Relaxed structures from a DFT study of these cases:
- HfCl4 adsorbed on a full inhibitor layer of diethyl disulfide (bound by Et2S2 → 2 C2H5S*; 2.5 per nm²) on bare Ru(0001)
- the reaction HfCl4 → HfCl3* + Cl* at a full inhibitor layer of diethyl disulfide (bound by Et2S2 → 2 C2H5S*; 2.5 per nm²) on bare Ru(0001)
- the reaction [C2H5S]* + HfCl4 → Cl* + [C2H5S]HfCl3 at a full inhibitor layer of diethyl disulfide (bound by Et2S2 → 2 C2H5S*; 2.5 per nm²) on bare Ru(0001)
- HfCl4 adsorbed on a full inhibitor layer of diethyl disulfide (bound by Et2S2 → 2 C2H5S*; 2.5 per nm²), less one molecule per cell, on bare Ru(0001)
- the reaction HfCl4 → HfCl3* + Cl* at a full inhibitor layer of diethyl disulfide (bound by Et2S2 → 2 C2H5S*; 2.5 per nm²), less one molecule per cell, on bare Ru(0001)

They can include metastable forms and reference structures, such as a clean host or a free molecule. Learned potentials proposed many of the starting structures, and made any amorphous part.

A slab (C16H40Ru100S8), relaxed in r2SCAN+rVV10 with the first 50 atoms held:
164
Lattice="13.485 0 0 -6.7425 11.6784 0 0 0 25" pbc="T T F"
Ru 0 1.557 6
Ru 2.697 1.557 6
Ru 5.394 1.557 6
Ru 8.091 1.557 6
Ru 10.788 1.557 6
Ru -1.349 3.893 6
Ru 1.348 3.893 6
Ru 4.045 3.893 6
Ru 6.742 3.893 6
Ru 9.439 3.893 6
Ru -2.697 6.229 6
Ru 0 6.229 6
Ru 2.697 6.229 6
Ru 5.394 6.229 6
Ru 8.091 6.229 6
Ru -4.046 8.564 6
Ru -1.349 8.564 6
Ru 1.348 8.564 6
Ru 4.045 8.564 6
Ru 6.742 8.564 6
Ru -5.394 10.9 6
Ru -2.697 10.9 6
Ru 0 10.9 6
Ru 2.697 10.9 6
Ru 5.394 10.9 6
Ru 1.348 0.779 8.126
Ru 4.045 0.779 8.126
Ru 6.742 0.779 8.126
Ru 9.439 0.779 8.126
Ru 12.136 0.779 8.126
Ru 0 3.114 8.126
Ru 2.697 3.114 8.126
Ru 5.394 3.114 8.126
Ru 8.091 3.114 8.126
Ru 10.788 3.114 8.126
Ru -1.349 5.45 8.126
Ru 1.348 5.45 8.126
Ru 4.045 5.45 8.126
Ru 6.742 5.45 8.126
Ru 9.439 5.45 8.126
Ru -2.697 7.786 8.126
Ru 0 7.786 8.126
Ru 2.697 7.786 8.126
Ru 5.394 7.786 8.126
Ru 8.091 7.786 8.126
Ru -4.046 10.121 8.126
Ru -1.349 10.121 8.126
Ru 1.348 10.121 8.126
Ru 4.045 10.121 8.126
Ru 6.742 10.121 8.126
Ru 5.391 1.555 10.246
Ru 10.796 1.554 10.229
Ru 1.35 3.89 10.238
Ru 4.033 3.89 10.241
Ru 6.74 3.893 10.228
Ru 9.438 3.888 10.244
Ru -2.69 6.227 10.237
Ru 2.687 6.223 10.247
Ru 8.076 6.228 10.232
Ru 1.339 8.564 10.25
Ru 4.047 8.561 10.235
Ru 6.747 8.564 10.238
Ru -2.686 10.898 10.24
Ru -0.005 10.891 10.233
Ru 0.004 1.557 10.254
Ru 2.705 1.564 10.252
Ru 8.094 1.558 10.252
Ru -1.34 3.893 10.255
Ru 0.01 6.218 10.258
Ru 5.401 6.23 10.252
Ru -4.041 8.555 10.254
Ru -1.353 8.559 10.262
Ru -5.38 10.912 10.25
Ru 2.696 10.9 10.265
Ru 5.398 10.905 10.262
Ru 1.327 0.817 12.293
Ru 4.003 0.805 12.332
Ru 6.742 0.773 12.31
Ru 9.442 0.78 12.317
Ru 12.176 0.777 12.335
Ru 0.03 3.126 12.283
Ru 5.4 3.126 12.295
Ru 8.082 3.118 12.313
Ru 10.796 3.119 12.312
Ru -1.37 5.421 12.342
Ru 4.023 5.435 12.272
Ru 6.744 5.483 12.323
Ru 9.451 5.467 12.275
Ru 0.025 7.726 12.345
Ru -2.677 7.793 12.323
Ru 2.725 7.793 12.298
Ru 5.411 7.761 12.308
Ru 8.075 7.797 12.316
Ru -4.03 10.097 12.315
Ru -1.37 10.11 12.326
Ru 1.341 10.121 12.323
Ru 4.049 10.124 12.311
Ru 6.769 10.159 12.314
Ru 2.701 3.099 12.371
Ru 1.355 5.452 12.357
S 10.812 1.543 14.009
S 6.712 3.905 14.021
S 4.1 8.515 14.023
S -0.047 10.899 14.021
S -2.785 6.006 14.125
S -5.325 9.324 14.063
S 3.375 1.934 14.31
S 1.006 6.743 14.295
H 1.263 0.629 14.558
C 1.96 1.165 15.227
H 9.856 4.033 15.151
H -0.315 4.938 15.213
H 3.733 5.847 15.232
H 0.736 2.922 15.359
H 5.404 6.362 15.46
H -1.605 8.947 15.52
C 10.258 4.944 15.596
C 0.032 5.888 15.62
H 5.742 11.447 15.639
H 7.229 1.628 15.651
C 11.045 1.361 15.835
C 6.377 3.593 15.815
H -0.835 6.514 15.836
C 4.388 6.479 15.842
C 3.96 7.927 15.764
H -4.027 8.319 15.753
C -4.799 9.088 15.813
C -0.484 10.764 15.812
H 2.424 0.408 15.866
H 5.319 3.323 15.854
H 8.394 5.97 15.898
H 4.08 10.899 15.852
H -1.33 11.445 15.935
C 1.222 2.209 16.034
H 2.911 8.069 16.034
H 0.06 8.696 16.037
H 11.751 2.148 16.111
H -2.296 4.718 16.118
H -4.338 10.025 16.127
C -0.815 9.333 16.171
C 4.806 11.652 16.168
H 10.074 1.571 16.288
C 7.278 2.489 16.319
H 6.536 4.537 16.337
H 7.022 7.805 16.295
H 8.314 2.825 16.354
H 4.593 8.585 16.361
H 0.371 11.146 16.372
C 9.256 5.643 16.485
H 1.809 5.14 16.596
H 0.46 1.743 16.665
H 1.908 2.763 16.677
C 7.52 8.691 16.692
H 6.786 9.496 16.749
C 0.912 5.709 16.842
H 4.347 6.123 16.876
H 9.696 6.516 16.971
H -1.142 9.269 17.213
H 4.972 11.555 17.247
H 6.978 2.178 17.325
H 8.905 4.967 17.27
H 1.225 6.673 17.25
H 0.371 5.17 17.627
H 7.865 8.466 17.705

A slab (C14ClH35Ru100S7), relaxed in r2SCAN+rVV10 with the first 50 atoms held:
157
Lattice="13.485 0 0 -6.7425 11.6784 0 0 0 30" pbc="T T F"
Ru 0 1.557 6
Ru 2.697 1.557 6
Ru 5.394 1.557 6
Ru 8.091 1.557 6
Ru 10.788 1.557 6
Ru -1.349 3.893 6
Ru 1.348 3.893 6
Ru 4.045 3.893 6
Ru 6.742 3.893 6
Ru 9.439 3.893 6
Ru -2.697 6.229 6
Ru 0 6.229 6
Ru 2.697 6.229 6
Ru 5.394 6.229 6
Ru 8.091 6.229 6
Ru -4.046 8.564 6
Ru -1.349 8.564 6
Ru 1.348 8.564 6
Ru 4.045 8.564 6
Ru 6.742 8.564 6
Ru -5.394 10.9 6
Ru -2.697 10.9 6
Ru 0 10.9 6
Ru 2.697 10.9 6
Ru 5.394 10.9 6
Ru 1.348 0.779 8.126
Ru 4.045 0.779 8.126
Ru 6.742 0.779 8.126
Ru 9.439 0.779 8.126
Ru 12.136 0.779 8.126
Ru 0 3.114 8.126
Ru 2.697 3.114 8.126
Ru 5.394 3.114 8.126
Ru 8.091 3.114 8.126
Ru 10.788 3.114 8.126
Ru -1.349 5.45 8.126
Ru 1.348 5.45 8.126
Ru 4.045 5.45 8.126
Ru 6.742 5.45 8.126
Ru 9.439 5.45 8.126
Ru -2.697 7.786 8.126
Ru 0 7.786 8.126
Ru 2.697 7.786 8.126
Ru 5.394 7.786 8.126
Ru 8.091 7.786 8.126
Ru -4.046 10.121 8.126
Ru -1.349 10.121 8.126
Ru 1.348 10.121 8.126
Ru 4.045 10.121 8.126
Ru 6.742 10.121 8.126
Ru 2.698 1.562 10.223
Ru 8.092 1.555 10.248
Ru 10.793 1.561 10.23
Ru 6.742 3.897 10.231
Ru -0.004 6.229 10.233
Ru 2.692 6.236 10.244
Ru 5.405 6.227 10.247
Ru 8.095 6.219 10.238
Ru -1.356 8.575 10.248
Ru 4.05 8.563 10.232
Ru 6.745 8.556 10.243
Ru -2.696 10.897 10.234
Ru 0.001 10.894 10.228
Ru 2.699 10.904 10.248
Ru 0.013 1.566 10.257
Ru 5.391 1.564 10.259
Ru -1.354 3.894 10.27
Ru 1.366 3.895 10.27
Ru 4.024 3.877 10.276
Ru 9.451 3.889 10.262
Ru -2.703 6.226 10.254
Ru -4.049 8.56 10.256
Ru 1.351 8.561 10.261
Ru -5.39 10.913 10.257
Ru 5.398 10.904 10.258
Ru 1.305 0.783 12.336
Ru 4.042 0.781 12.296
Ru 6.75 0.772 12.318
Ru 9.456 0.787 12.312
Ru 12.151 0.774 12.318
Ru -0.015 3.124 12.284
Ru 5.404 3.115 12.323
Ru 8.086 3.123 12.307
Ru -1.356 5.458 12.3
Ru 1.361 5.453 12.301
Ru 4.047 5.459 12.267
Ru 6.755 5.488 12.326
Ru 9.459 5.458 12.286
Ru -2.674 7.771 12.307
Ru -0.008 7.76 12.282
Ru 2.693 7.785 12.323
Ru 5.396 7.769 12.303
Ru 8.094 7.784 12.324
Ru -4.031 10.078 12.319
Ru -1.361 10.131 12.309
Ru 1.344 10.123 12.307
Ru 4.048 10.117 12.313
Ru 6.756 10.144 12.319
Ru 10.787 3.154 12.356
Ru 2.676 3.184 12.589
S 2.757 1.4 14.045
S 6.765 3.919 14.015
S 4.102 8.537 14.031
S -0.009 10.815 14.037
S 10.808 1.449 14.052
S -5.313 9.269 14.09
S 2.114 4.672 14.336
Cl -1.368 7.019 14.301
H -0.195 4.047 14.744
C 0.71 4.022 15.364
H 5.924 6.644 15.361
H 1.29 8.544 15.439
H 5.289 1.412 15.483
H 4.069 11.275 15.501
H 13.143 0.536 15.578
H 0.933 2.983 15.604
H -3.827 8.233 15.627
C 10.999 0.651 15.713
C 3.191 1.716 15.829
H 7.696 1.793 15.778
H 8.98 2.997 15.767
H 4.289 6.195 15.84
C 4.653 8.323 15.787
C -4.815 8.676 15.77
C 0.013 10.243 15.808
H 3.237 2.802 15.932
C 7.009 3.841 15.851
H 5.468 9.044 15.901
H -0.909 9.671 15.929
H 2.144 10.013 15.906
C 5.101 6.899 16.033
H 7.962 7.885 16.027
H -2.307 11.649 16.011
H 7.359 4.832 16.143
C 1.246 9.42 16.089
C 4.505 1.049 16.152
C 8.005 2.755 16.195
C 12.381 0.885 16.281
H 10.204 1.044 16.35
H 6.018 3.673 16.279
H 0.387 5.922 16.335
H 2.361 1.326 16.423
H 3.816 8.616 16.423
H -0.034 11.144 16.422
H -0.936 1.945 16.475
H -4.141 10.602 16.456
C 0.555 4.878 16.606
C -4.818 9.808 16.774
H -5.816 10.238 16.879
H 5.428 6.783 17.071
H 1.247 9.09 17.133
H 12.494 0.344 17.226
H 4.791 1.249 17.189
H -0.302 4.541 17.195
H 1.448 4.825 17.234
H 8.106 2.657 17.28
H -4.492 9.45 17.754

A slab (C12Cl4H30HfRu100S6), relaxed in r2SCAN+rVV10 with the first 50 atoms held:
153
Lattice="13.485 0 0 -6.7425 11.6784 0 0 0 25" pbc="T T F"
Ru 0 1.557 6
Ru 2.697 1.557 6
Ru 5.394 1.557 6
Ru 8.091 1.557 6
Ru 10.788 1.557 6
Ru -1.349 3.893 6
Ru 1.348 3.893 6
Ru 4.045 3.893 6
Ru 6.742 3.893 6
Ru 9.439 3.893 6
Ru -2.697 6.229 6
Ru 0 6.229 6
Ru 2.697 6.229 6
Ru 5.394 6.229 6
Ru 8.091 6.229 6
Ru -4.046 8.564 6
Ru -1.349 8.564 6
Ru 1.348 8.564 6
Ru 4.045 8.564 6
Ru 6.742 8.564 6
Ru -5.394 10.9 6
Ru -2.697 10.9 6
Ru 0 10.9 6
Ru 2.697 10.9 6
Ru 5.394 10.9 6
Ru 1.348 0.779 8.126
Ru 4.045 0.779 8.126
Ru 6.742 0.779 8.126
Ru 9.439 0.779 8.126
Ru 12.136 0.779 8.126
Ru 0 3.114 8.126
Ru 2.697 3.114 8.126
Ru 5.394 3.114 8.126
Ru 8.091 3.114 8.126
Ru 10.788 3.114 8.126
Ru -1.349 5.45 8.126
Ru 1.348 5.45 8.126
Ru 4.045 5.45 8.126
Ru 6.742 5.45 8.126
Ru 9.439 5.45 8.126
Ru -2.697 7.786 8.126
Ru 0 7.786 8.126
Ru 2.697 7.786 8.126
Ru 5.394 7.786 8.126
Ru 8.091 7.786 8.126
Ru -4.046 10.121 8.126
Ru -1.349 10.121 8.126
Ru 1.348 10.121 8.126
Ru 4.045 10.121 8.126
Ru 6.742 10.121 8.126
Ru 2.7 1.558 10.232
Ru 5.392 1.552 10.249
Ru 10.797 1.555 10.235
Ru -1.342 3.895 10.242
Ru 1.35 3.882 10.242
Ru 6.745 3.898 10.229
Ru 9.436 3.899 10.248
Ru -2.69 6.233 10.226
Ru 2.692 6.231 10.242
Ru 5.399 6.234 10.246
Ru 1.364 8.57 10.24
Ru -5.386 10.897 10.212
Ru 0 10.891 10.232
Ru 0 1.54 10.261
Ru 8.094 1.555 10.262
Ru 4.034 3.893 10.255
Ru -0.002 6.215 10.251
Ru 8.088 6.246 10.269
Ru -4.053 8.563 10.261
Ru -1.356 8.568 10.266
Ru 4.061 8.571 10.268
Ru 6.737 8.562 10.267
Ru -2.696 10.898 10.261
Ru 2.705 10.901 10.257
Ru 5.389 10.895 10.25
Ru 1.32 0.742 12.334
Ru 4.034 0.788 12.316
Ru 6.737 0.762 12.318
Ru 9.446 0.787 12.315
Ru 12.168 0.771 12.349
Ru 2.696 3.147 12.334
Ru 5.388 3.109 12.305
Ru 8.091 3.113 12.315
Ru 10.795 3.121 12.292
Ru -0.001 3.15 12.276
Ru -1.329 5.417 12.324
Ru 1.352 5.442 12.333
Ru 4.028 5.437 12.274
Ru 6.739 5.45 12.305
Ru 9.454 5.456 12.31
Ru -2.697 7.812 12.32
Ru 0.014 7.779 12.301
Ru 2.693 7.769 12.297
Ru -4.041 10.093 12.291
Ru -1.384 10.11 12.339
Ru 1.351 10.133 12.294
Ru 6.755 10.171 12.284
Ru 5.374 7.733 12.354
Ru 8.085 7.822 12.362
Ru 4.022 10.096 12.373
S 2.685 1.569 14.004
S 10.838 1.649 14.019
S 6.71 3.898 14.004
S -2.643 6.242 14.014
S 0.03 10.859 14.022
S 1.423 6.972 14.071
Hf 6.168 9.516 14.665
Cl 5.226 7.212 14.803
Cl 8.321 8.295 14.891
Cl 3.77 10.105 14.897
H -0.973 3.712 15.27
H 3.273 5.034 15.341
H -0.116 2.17 15.377
H -0.844 7.97 15.55
H 4.584 0.12 15.665
H 1.647 4.465 15.691
H 8.651 0.562 15.751
C 2.949 1.498 15.827
C 11.265 2.02 15.774
C -0.909 2.772 15.827
C 6.613 4.088 15.832
C -2.4 6.501 15.834
C 1.879 6.608 15.829
H -2.451 8.654 15.778
C 0.419 10.687 15.825
H 7.929 5.779 15.919
H 1.1 9.835 15.877
H -3.728 11.024 15.931
H 5.708 4.673 16.01
C 2.403 5.197 15.982
H 3.552 2.38 16.054
H 8.751 4.22 16.071
H 2.624 7.363 16.086
C -1.78 7.856 16.1
C 3.635 0.203 16.198
H 10.425 2.597 16.165
H 6.479 3.082 16.232
H -1.771 5.671 16.162
H 7.064 1.099 16.315
H 11.321 1.053 16.276
H 1.962 1.596 16.282
C 7.854 4.779 16.349
H -3.389 6.404 16.282
H -0.519 10.435 16.321
C 7.784 0.281 16.352
H 0.971 6.778 16.411
Cl 6.816 11.052 16.39
H -0.638 2.984 16.866
H 2.693 5.02 17.022
H -1.583 7.969 17.171
H 3.82 0.173 17.276
H 8.106 0.143 17.388
H 7.815 4.865 17.438

A slab (C12H30Ru100S6), relaxed in r2SCAN+rVV10 with the first 50 atoms held:
148
Lattice="13.485 0 0 -6.7425 11.6784 0 0 0 25" pbc="T T F"
Ru 0 1.557 6
Ru 2.697 1.557 6
Ru 5.394 1.557 6
Ru 8.091 1.557 6
Ru 10.788 1.557 6
Ru -1.349 3.893 6
Ru 1.348 3.893 6
Ru 4.045 3.893 6
Ru 6.742 3.893 6
Ru 9.439 3.893 6
Ru -2.697 6.229 6
Ru 0 6.229 6
Ru 2.697 6.229 6
Ru 5.394 6.229 6
Ru 8.091 6.229 6
Ru -4.046 8.564 6
Ru -1.349 8.564 6
Ru 1.348 8.564 6
Ru 4.045 8.564 6
Ru 6.742 8.564 6
Ru -5.394 10.9 6
Ru -2.697 10.9 6
Ru 0 10.9 6
Ru 2.697 10.9 6
Ru 5.394 10.9 6
Ru 1.348 0.779 8.126
Ru 4.045 0.779 8.126
Ru 6.742 0.779 8.126
Ru 9.439 0.779 8.126
Ru 12.136 0.779 8.126
Ru 0 3.114 8.126
Ru 2.697 3.114 8.126
Ru 5.394 3.114 8.126
Ru 8.091 3.114 8.126
Ru 10.788 3.114 8.126
Ru -1.349 5.45 8.126
Ru 1.348 5.45 8.126
Ru 4.045 5.45 8.126
Ru 6.742 5.45 8.126
Ru 9.439 5.45 8.126
Ru -2.697 7.786 8.126
Ru 0 7.786 8.126
Ru 2.697 7.786 8.126
Ru 5.394 7.786 8.126
Ru 8.091 7.786 8.126
Ru -4.046 10.121 8.126
Ru -1.349 10.121 8.126
Ru 1.348 10.121 8.126
Ru 4.045 10.121 8.126
Ru 6.742 10.121 8.126
Ru 2.696 1.554 10.229
Ru 5.392 1.557 10.246
Ru 10.796 1.555 10.233
Ru 1.353 3.883 10.243
Ru 6.743 3.896 10.223
Ru -2.693 6.237 10.231
Ru -4.051 8.566 10.249
Ru 4.056 8.571 10.241
Ru 0.001 10.895 10.229
Ru 5.401 10.897 10.248
Ru -0.002 1.545 10.258
Ru 8.093 1.558 10.255
Ru -1.345 3.896 10.25
Ru 4.038 3.897 10.259
Ru 9.439 3.898 10.253
Ru -0.002 6.217 10.259
Ru 2.696 6.235 10.254
Ru 5.391 6.238 10.252
Ru 8.088 6.236 10.257
Ru -1.353 8.57 10.276
Ru 1.364 8.569 10.251
Ru 6.741 8.563 10.258
Ru -5.396 10.896 10.254
Ru -2.697 10.899 10.255
Ru 2.708 10.894 10.253
Ru 1.308 0.741 12.335
Ru 12.172 0.748 12.342
Ru 4.033 0.783 12.313
Ru 6.741 0.765 12.308
Ru 9.443 0.773 12.32
Ru 2.698 3.148 12.338
Ru 5.388 3.115 12.312
Ru 8.089 3.123 12.315
Ru 10.797 3.109 12.309
Ru 0.002 3.157 12.278
Ru -1.33 5.419 12.338
Ru 1.351 5.447 12.334
Ru 4.04 5.465 12.293
Ru 6.737 5.502 12.344
Ru 9.447 5.461 12.321
Ru -2.714 7.832 12.341
Ru 0.013 7.774 12.307
Ru 5.414 7.796 12.3
Ru 8.043 7.823 12.3
Ru -4.051 10.072 12.295
Ru -1.387 10.118 12.346
Ru 1.385 10.128 12.317
Ru 4.057 10.067 12.291
Ru 6.747 10.116 12.304
Ru 2.736 7.787 12.355
S 2.661 1.529 13.998
S 10.836 1.576 14.015
S 6.731 3.914 13.996
S -2.662 6.278 14.022
S 0.059 10.906 14.021
S 1.454 6.954 14.088
H 3.292 4.825 15.062
H -0.161 2.173 15.424
H -1.113 3.654 15.404
H 4.054 6.386 15.415
H -2.25 8.804 15.543
H 2.626 10.966 15.488
H -0.738 7.908 15.615
H 4.984 1.192 15.69
C 3.288 5.679 15.749
C 2.84 1.267 15.815
C 11.228 1.867 15.796
C 6.85 4.062 15.829
H 8.958 4.501 15.796
H 7.915 5.921 15.767
C 1.924 6.331 15.77
C -2.512 6.686 15.827
H 1.9 9.393 15.766
C 0.5 11.033 15.822
C -0.992 2.691 15.909
H 2.669 0.198 15.957
H 1.132 5.631 16.045
C -1.742 7.972 16.037
H 7.199 0.419 16.057
H 4.341 2.78 16.102
C 1.869 10.44 16.073
H 11.33 0.878 16.247
H 10.354 2.37 16.217
H 6.928 3.041 16.209
H 5.903 4.497 16.155
C 8.034 4.925 16.198
H -3.537 6.763 16.191
C 4.214 1.71 16.265
H 2.035 1.829 16.292
H -2.033 5.821 16.291
H 1.889 7.195 16.437
H -0.295 10.513 16.362
H 3.548 5.324 16.752
H -0.739 2.865 16.96
H -1.665 8.183 17.109
H 2.124 10.51 17.135
H 4.356 1.499 17.329
H 8.123 5.013 17.284

A slab (C12H30Ru100S6), relaxed in r2SCAN+rVV10 with the first 50 atoms held:
148
Lattice="13.485 0 0 -6.7425 11.6784 0 0 0 25" pbc="T T F"
Ru 0 1.557 6
Ru 2.697 1.557 6
Ru 5.394 1.557 6
Ru 8.091 1.557 6
Ru 10.788 1.557 6
Ru -1.349 3.893 6
Ru 1.348 3.893 6
Ru 4.045 3.893 6
Ru 6.742 3.893 6
Ru 9.439 3.893 6
Ru -2.697 6.229 6
Ru 0 6.229 6
Ru 2.697 6.229 6
Ru 5.394 6.229 6
Ru 8.091 6.229 6
Ru -4.046 8.564 6
Ru -1.349 8.564 6
Ru 1.348 8.564 6
Ru 4.045 8.564 6
Ru 6.742 8.564 6
Ru -5.394 10.9 6
Ru -2.697 10.9 6
Ru 0 10.9 6
Ru 2.697 10.9 6
Ru 5.394 10.9 6
Ru 1.348 0.779 8.126
Ru 4.045 0.779 8.126
Ru 6.742 0.779 8.126
Ru 9.439 0.779 8.126
Ru 12.136 0.779 8.126
Ru 0 3.114 8.126
Ru 2.697 3.114 8.126
Ru 5.394 3.114 8.126
Ru 8.091 3.114 8.126
Ru 10.788 3.114 8.126
Ru -1.349 5.45 8.126
Ru 1.348 5.45 8.126
Ru 4.045 5.45 8.126
Ru 6.742 5.45 8.126
Ru 9.439 5.45 8.126
Ru -2.697 7.786 8.126
Ru 0 7.786 8.126
Ru 2.697 7.786 8.126
Ru 5.394 7.786 8.126
Ru 8.091 7.786 8.126
Ru -4.046 10.121 8.126
Ru -1.349 10.121 8.126
Ru 1.348 10.121 8.126
Ru 4.045 10.121 8.126
Ru 6.742 10.121 8.126
Ru 2.698 1.556 10.229
Ru 10.797 1.554 10.233
Ru 1.353 3.887 10.244
Ru 6.743 3.895 10.221
Ru 9.436 3.892 10.241
Ru -2.695 6.236 10.228
Ru 1.364 8.569 10.249
Ru 4.056 8.571 10.24
Ru -0.002 10.892 10.23
Ru 2.71 10.895 10.247
Ru 5.401 10.898 10.247
Ru 0.001 1.545 10.263
Ru 5.395 1.554 10.254
Ru 8.092 1.554 10.26
Ru -1.346 3.896 10.255
Ru 4.038 3.897 10.257
Ru -0.002 6.218 10.261
Ru 2.694 6.233 10.256
Ru 5.389 6.24 10.253
Ru 8.084 6.238 10.252
Ru -4.049 8.566 10.255
Ru -1.356 8.569 10.274
Ru 6.74 8.565 10.258
Ru -5.394 10.897 10.256
Ru -2.7 10.9 10.25
Ru 1.316 0.742 12.344
Ru 12.173 0.748 12.343
Ru 4.036 0.787 12.313
Ru 6.743 0.765 12.323
Ru 9.446 0.771 12.32
Ru 5.394 3.119 12.314
Ru 8.088 3.126 12.31
Ru 10.793 3.107 12.306
Ru 0.005 3.155 12.279
Ru 2.703 3.151 12.335
Ru -1.331 5.414 12.339
Ru 1.349 5.449 12.341
Ru 4.04 5.467 12.292
Ru 6.738 5.511 12.341
Ru 9.44 5.455 12.301
Ru -2.719 7.828 12.348
Ru 0.011 7.781 12.306
Ru 5.412 7.802 12.3
Ru 8.045 7.825 12.299
Ru -4.047 10.075 12.298
Ru -1.386 10.111 12.346
Ru 1.383 10.125 12.307
Ru 4.053 10.07 12.29
Ru 6.747 10.118 12.305
Ru 2.727 7.787 12.353
S 2.684 1.549 14.003
S 10.841 1.581 14.017
S 6.741 3.923 13.993
S -2.729 6.237 14.002
S 0.044 10.834 14.022
S 1.456 6.962 14.096
H 3.268 4.808 15.104
H 4.129 6.347 15.282
H -0.152 2.21 15.394
H -1.104 3.691 15.401
H 2.483 9.909 15.433
H -2.602 11.214 15.559
C 3.353 5.711 15.719
H -4.317 10.857 15.72
C 2.904 1.279 15.816
H 7.791 1.857 15.773
C 11.242 1.898 15.794
C 6.83 3.782 15.826
C 2.028 6.439 15.778
C -2.947 6.474 15.82
H -2.194 8.485 15.794
C 0.429 10.452 15.793
H 6.038 1.778 15.857
C -0.978 2.723 15.895
H 9.488 6.744 15.942
H 0.077 9.428 15.927
H 2.258 11.601 15.851
H 3.71 1.955 16.109
H 7.715 4.351 16.119
H -0.968 7.265 16.146
C 1.911 10.59 16.068
C -3.515 11.504 16.084
C 6.911 2.324 16.222
H 10.37 2.409 16.209
H 5.938 4.281 16.211
H 1.227 5.807 16.169
H 11.342 0.915 16.259
H 1.976 1.603 16.291
H -2.766 5.499 16.279
C -2.008 7.548 16.324
H 2.085 7.357 16.367
H -0.181 11.124 16.401
H 3.665 5.421 16.727
H -0.711 2.887 16.943
H 2.121 10.366 17.118
H -3.384 11.333 17.156
H 6.968 2.22 17.309
H -2.15 7.71 17.396

A slab (C12H30Ru100S6), relaxed in r2SCAN+rVV10 with the first 50 atoms held:
148
Lattice="13.485 0 0 -6.7425 11.6784 0 0 0 25" pbc="T T F"
Ru 0 1.557 6
Ru 2.697 1.557 6
Ru 5.394 1.557 6
Ru 8.091 1.557 6
Ru 10.788 1.557 6
Ru -1.349 3.893 6
Ru 1.348 3.893 6
Ru 4.045 3.893 6
Ru 6.742 3.893 6
Ru 9.439 3.893 6
Ru -2.697 6.229 6
Ru 0 6.229 6
Ru 2.697 6.229 6
Ru 5.394 6.229 6
Ru 8.091 6.229 6
Ru -4.046 8.564 6
Ru -1.349 8.564 6
Ru 1.348 8.564 6
Ru 4.045 8.564 6
Ru 6.742 8.564 6
Ru -5.394 10.9 6
Ru -2.697 10.9 6
Ru 0 10.9 6
Ru 2.697 10.9 6
Ru 5.394 10.9 6
Ru 1.348 0.779 8.126
Ru 4.045 0.779 8.126
Ru 6.742 0.779 8.126
Ru 9.439 0.779 8.126
Ru 12.136 0.779 8.126
Ru 0 3.114 8.126
Ru 2.697 3.114 8.126
Ru 5.394 3.114 8.126
Ru 8.091 3.114 8.126
Ru 10.788 3.114 8.126
Ru -1.349 5.45 8.126
Ru 1.348 5.45 8.126
Ru 4.045 5.45 8.126
Ru 6.742 5.45 8.126
Ru 9.439 5.45 8.126
Ru -2.697 7.786 8.126
Ru 0 7.786 8.126
Ru 2.697 7.786 8.126
Ru 5.394 7.786 8.126
Ru 8.091 7.786 8.126
Ru -4.046 10.121 8.126
Ru -1.349 10.121 8.126
Ru 1.348 10.121 8.126
Ru 4.045 10.121 8.126
Ru 6.742 10.121 8.126
Ru 5.383 1.562 10.248
Ru 8.089 1.562 10.25
Ru 10.792 1.555 10.232
Ru 1.354 3.89 10.236
Ru 4.05 3.9 10.241
Ru 6.742 3.893 10.221
Ru -2.692 6.237 10.237
Ru -4.05 8.571 10.248
Ru 4.055 8.569 10.243
Ru -5.394 10.887 10.24
Ru 0 10.894 10.227
Ru 2.702 10.889 10.247
Ru -0.004 1.542 10.257
Ru 2.693 1.556 10.253
Ru -1.344 3.894 10.258
Ru 9.437 3.895 10.259
Ru -0.004 6.217 10.254
Ru 2.697 6.235 10.258
Ru 5.395 6.241 10.255
Ru 8.089 6.234 10.258
Ru -1.356 8.575 10.271
Ru 1.362 8.572 10.253
Ru 6.738 8.562 10.259
Ru -2.708 10.9 10.257
Ru 5.406 10.9 10.255
Ru 12.153 0.736 12.337
Ru 1.363 0.758 12.344
Ru 4.031 0.784 12.296
Ru 6.737 0.774 12.302
Ru 9.44 0.774 12.312
Ru 0.019 3.143 12.317
Ru 2.703 3.111 12.323
Ru 5.357 3.091 12.328
Ru 8.08 3.122 12.32
Ru 10.787 3.105 12.315
Ru -1.344 5.433 12.328
Ru 1.361 5.478 12.316
Ru 4.041 5.458 12.288
Ru 6.738 5.511 12.346
Ru 9.437 5.462 12.323
Ru -2.714 7.826 12.331
Ru 0.004 7.775 12.304
Ru 5.409 7.8 12.305
Ru 8.042 7.821 12.299
Ru -4.048 10.11 12.302
Ru -1.401 10.119 12.346
Ru 1.389 10.128 12.328
Ru 4.057 10.07 12.29
Ru 6.758 10.116 12.302
Ru 2.729 7.78 12.356
S 10.774 1.55 14.009
S 6.712 3.913 13.987
S -2.654 6.284 14.028
S 0.016 10.914 13.998
S 1.448 2.282 14.076
S 1.444 6.946 14.103
H 3.41 4.865 14.986
H 3.428 0.368 15.195
H 4.191 1.965 15.219
H 4.109 6.451 15.357
H -2.418 8.877 15.426
C 3.472 1.321 15.734
C 3.38 5.707 15.689
C 10.631 1.767 15.835
C 2.104 1.966 15.778
H -2.019 3.751 15.801
C 6.835 3.98 15.824
H 8.953 4.363 15.793
C 1.991 6.299 15.753
C -2.384 6.757 15.802
C 0.22 11.065 15.826
H 7.962 5.815 15.864
H -1.301 6.686 15.937
H -3.984 8.212 15.876
H 1.745 9.556 15.937
H 7.634 0.236 15.963
H 9.595 2.071 16.003
H 1.237 5.559 16.031
H -0.839 2.487 16.113
H 6.886 2.938 16.149
C -2.912 8.149 16.075
H 5.899 4.419 16.172
C 8.048 4.789 16.23
H 0.111 8.945 16.211
H -0.767 11.315 16.22
H 10.794 0.78 16.272
H 1.363 1.324 16.261
C 11.622 2.803 16.32
H 2.119 2.938 16.276
H -2.873 5.993 16.409
H 1.935 7.146 16.441
C 0.783 9.784 16.401
H 3.676 5.344 16.68
H 3.828 1.129 16.751
H -2.736 8.419 17.121
H 8.149 4.808 17.319
H 11.513 2.963 17.396
H 0.925 9.88 17.481
